Relaxed structures: Sr2Ga2Al2TeS7

A uniaxial stress strained Sr2Ga2Al2TeS7 along [100]. Positive strain is tensile. Indices refer to the conventional cell of the ordered crystal (Cm). The atoms and the rest of the lattice relaxed, so that the only stress is the imposed one.

Sr2Ga2Al2TeS7 (Cm), -2.4% uniaxial strain along [100], relaxed in r2SCAN (doubtful: two programs disagree under PBEsol):
{"group": "Cm", "cell": {"a": 10.595, "b": 10.728, "c": 6.063, "beta": 90.64}, "sites": [["Al", "2a", 0.0037, 0.5, 0.4952], ["Al", "2a", 0.4806, 0.5, 0.5146], ["Ga", "2a", 0.0043, 0.5, 0.0009], ["Ga", "2a", 0.496, 0.5, 0.0013], ["S", "2a", 0.1645, 0.5, 0.7484], ["S", "2a", 0.3314, 0.5, 0.2445], ["S", "2a", 0.3439, 0, 0.7487], ["S", "4b", 0.0062, 0.3391, 0.247], ["S", "4b", 0.4901, 0.338, 0.7544], ["Sr", "4b", 0.2504, 0.2555, 0.9848], ["Te", "2a", 0.1821, 0, 0.2741]]}

Sr2Ga2Al2TeS7 (Cm), -2.4% uniaxial strain along [100], relaxed in PBEsol (doubtful: two programs disagree under PBEsol):
{"group": "Cm", "cell": {"a": 10.381, "b": 10.562, "c": 6.029, "beta": 90.66}, "sites": [["Al", "2a", 0.0028, 0.5, 0.4943], ["Al", "2a", 0.4793, 0.5, 0.5146], ["Ga", "2a", 0.0044, 0.5, 0.0008], ["Ga", "2a", 0.497, 0.5, 0.0018], ["S", "2a", 0.1682, 0.5, 0.7472], ["S", "2a", 0.3268, 0.5, 0.2429], ["S", "2a", 0.3392, 0, 0.7491], ["S", "4b", 0.006, 0.3353, 0.2465], ["S", "4b", 0.4913, 0.3344, 0.7544], ["Sr", "4b", 0.2505, 0.255, 0.9849], ["Te", "2a", 0.1865, 0, 0.2775]]}

Sr2Ga2Al2TeS7 (Cm), -1.2% uniaxial strain along [100], relaxed in r2SCAN (doubtful: two programs disagree under PBEsol):
{"group": "Cm", "cell": {"a": 10.725, "b": 10.69, "c": 6.052, "beta": 90.62}, "sites": [["Al", "2a", 0.0036, 0.5, 0.4951], ["Al", "2a", 0.4812, 0.5, 0.5146], ["Ga", "2a", 0.004, 0.5, 0.0006], ["Ga", "2a", 0.4962, 0.5, 0.0021], ["S", "2a", 0.1629, 0.5, 0.7484], ["S", "2a", 0.333, 0.5, 0.245], ["S", "2a", 0.3452, 0, 0.7485], ["S", "4b", 0.0061, 0.3387, 0.2469], ["S", "4b", 0.4898, 0.3375, 0.7549], ["Sr", "4b", 0.2506, 0.256, 0.984], ["Te", "2a", 0.1811, 0, 0.2743]]}

Sr2Ga2Al2TeS7 (Cm), -1.2% uniaxial strain along [100], relaxed in PBEsol (doubtful: two programs disagree under PBEsol):
{"group": "Cm", "cell": {"a": 10.509, "b": 10.522, "c": 6.019, "beta": 90.66}, "sites": [["Al", "2a", 0.0026, 0.5, 0.4942], ["Al", "2a", 0.4801, 0.5, 0.5146], ["Ga", "2a", 0.004, 0.5, 0.0003], ["Ga", "2a", 0.4973, 0.5, 0.0028], ["S", "2a", 0.1665, 0.5, 0.7471], ["S", "2a", 0.3286, 0.5, 0.2436], ["S", "2a", 0.3404, 0, 0.7486], ["S", "4b", 0.0057, 0.3348, 0.2462], ["S", "4b", 0.491, 0.334, 0.7551], ["Sr", "4b", 0.2507, 0.2555, 0.9841], ["Te", "2a", 0.1857, 0, 0.2778]]}

Sr2Ga2Al2TeS7 (Cm), +1.2% uniaxial strain along [100], relaxed in r2SCAN (doubtful: two programs disagree under PBEsol):
{"group": "Cm", "cell": {"a": 10.986, "b": 10.62, "c": 6.033, "beta": 90.59}, "sites": [["Al", "2a", 0.0032, 0.5, 0.4953], ["Al", "2a", 0.482, 0.5, 0.5144], ["Ga", "2a", 0.0034, 0.5, 0.0003], ["Ga", "2a", 0.4967, 0.5, 0.0032], ["S", "2a", 0.1597, 0.5, 0.7485], ["S", "2a", 0.3361, 0.5, 0.2455], ["S", "2a", 0.3477, 0, 0.7483], ["S", "4b", 0.0057, 0.3378, 0.2469], ["S", "4b", 0.489, 0.3367, 0.7555], ["Sr", "4b", 0.2513, 0.2569, 0.9826], ["Te", "2a", 0.1789, 0, 0.2745]]}

Sr2Ga2Al2TeS7 (Cm), +1.2% uniaxial strain along [100], relaxed in PBEsol (doubtful: two programs disagree under PBEsol):
{"group": "Cm", "cell": {"a": 10.764, "b": 10.443, "c": 5.999, "beta": 90.65}, "sites": [["Al", "2a", 0.0021, 0.5, 0.4943], ["Al", "2a", 0.4815, 0.5, 0.5145], ["Ga", "2a", 0.0033, 0.5, 0.9998], ["Ga", "2a", 0.4978, 0.5, 0.0044], ["S", "2a", 0.163, 0.5, 0.7472], ["S", "2a", 0.332, 0.5, 0.2444], ["S", "2a", 0.3428, 0, 0.7481], ["S", "4b", 0.0053, 0.3339, 0.246], ["S", "4b", 0.4904, 0.333, 0.756], ["Sr", "4b", 0.2512, 0.2564, 0.9825], ["Te", "2a", 0.1837, 0, 0.2782]]}

Sr2Ga2Al2TeS7 (Cm), +2.4% uniaxial strain along [100], relaxed in r2SCAN (doubtful: two programs disagree under PBEsol):
{"group": "Cm", "cell": {"a": 11.116, "b": 10.587, "c": 6.023, "beta": 90.58}, "sites": [["Al", "2a", 0.003, 0.5, 0.4955], ["Al", "2a", 0.4822, 0.5, 0.5142], ["Ga", "2a", 0.0032, 0.5, 0.0003], ["Ga", "2a", 0.4968, 0.5, 0.0036], ["S", "2a", 0.1582, 0.5, 0.7487], ["S", "2a", 0.3376, 0.5, 0.2456], ["S", "2a", 0.349, 0, 0.7483], ["S", "4b", 0.0056, 0.3374, 0.247], ["S", "4b", 0.4886, 0.3363, 0.7557], ["Sr", "4b", 0.2519, 0.2573, 0.9819], ["Te", "2a", 0.1778, 0, 0.2746]]}

Sr2Ga2Al2TeS7 (Cm), +2.4% uniaxial strain along [100], relaxed in PBEsol (doubtful: two programs disagree under PBEsol):
{"group": "Cm", "cell": {"a": 10.892, "b": 10.408, "c": 5.99, "beta": 90.66}, "sites": [["Al", "2a", 0.0018, 0.5, 0.4945], ["Al", "2a", 0.482, 0.5, 0.5143], ["Ga", "2a", 0.0029, 0.5, 0.9996], ["Ga", "2a", 0.4981, 0.5, 0.0049], ["S", "2a", 0.1613, 0.5, 0.7473], ["S", "2a", 0.3337, 0.5, 0.2446], ["S", "2a", 0.344, 0, 0.748], ["S", "4b", 0.005, 0.3334, 0.2461], ["S", "4b", 0.4901, 0.3325, 0.7564], ["Sr", "4b", 0.2517, 0.2569, 0.9818], ["Te", "2a", 0.1827, 0, 0.2783]]}

Sr2Ga2Al2TeS7 (Cm), +2.4% uniaxial strain along [100], other dimensions held, relaxed in r2SCAN (doubtful: two programs disagree under PBEsol):
{"group": "Cm", "cell": {"a": 11.116, "b": 10.654, "c": 6.042, "beta": 90.62}, "sites": [["Al", "2a", 0.0031, 0.5, 0.4955], ["Al", "2a", 0.4824, 0.5, 0.5142], ["Ga", "2a", 0.0032, 0.5, 0.0004], ["Ga", "2a", 0.4966, 0.5, 0.0031], ["S", "2a", 0.1581, 0.5, 0.7493], ["S", "2a", 0.3379, 0.5, 0.2453], ["S", "2a", 0.3492, 0, 0.7482], ["S", "4b", 0.0057, 0.3385, 0.2469], ["S", "4b", 0.4884, 0.3373, 0.7557], ["Sr", "4b", 0.2518, 0.2576, 0.9826], ["Te", "2a", 0.1776, 0, 0.2736]]}

Sr2Ga2Al2TeS7 (Cm), +2.4% uniaxial strain along [100], other dimensions held, relaxed in PBEsol (doubtful: two programs disagree under PBEsol):
{"group": "Cm", "cell": {"a": 10.892, "b": 10.48, "c": 6.009, "beta": 90.67}, "sites": [["Al", "2a", 0.0019, 0.5, 0.4945], ["Al", "2a", 0.4822, 0.5, 0.5144], ["Ga", "2a", 0.0028, 0.5, 0.9997], ["Ga", "2a", 0.4979, 0.5, 0.0044], ["S", "2a", 0.1611, 0.5, 0.748], ["S", "2a", 0.334, 0.5, 0.2444], ["S", "2a", 0.3442, 0, 0.7479], ["S", "4b", 0.0051, 0.3346, 0.2459], ["S", "4b", 0.4899, 0.3336, 0.7564], ["Sr", "4b", 0.2516, 0.2571, 0.9825], ["Te", "2a", 0.1825, 0, 0.2771]]}
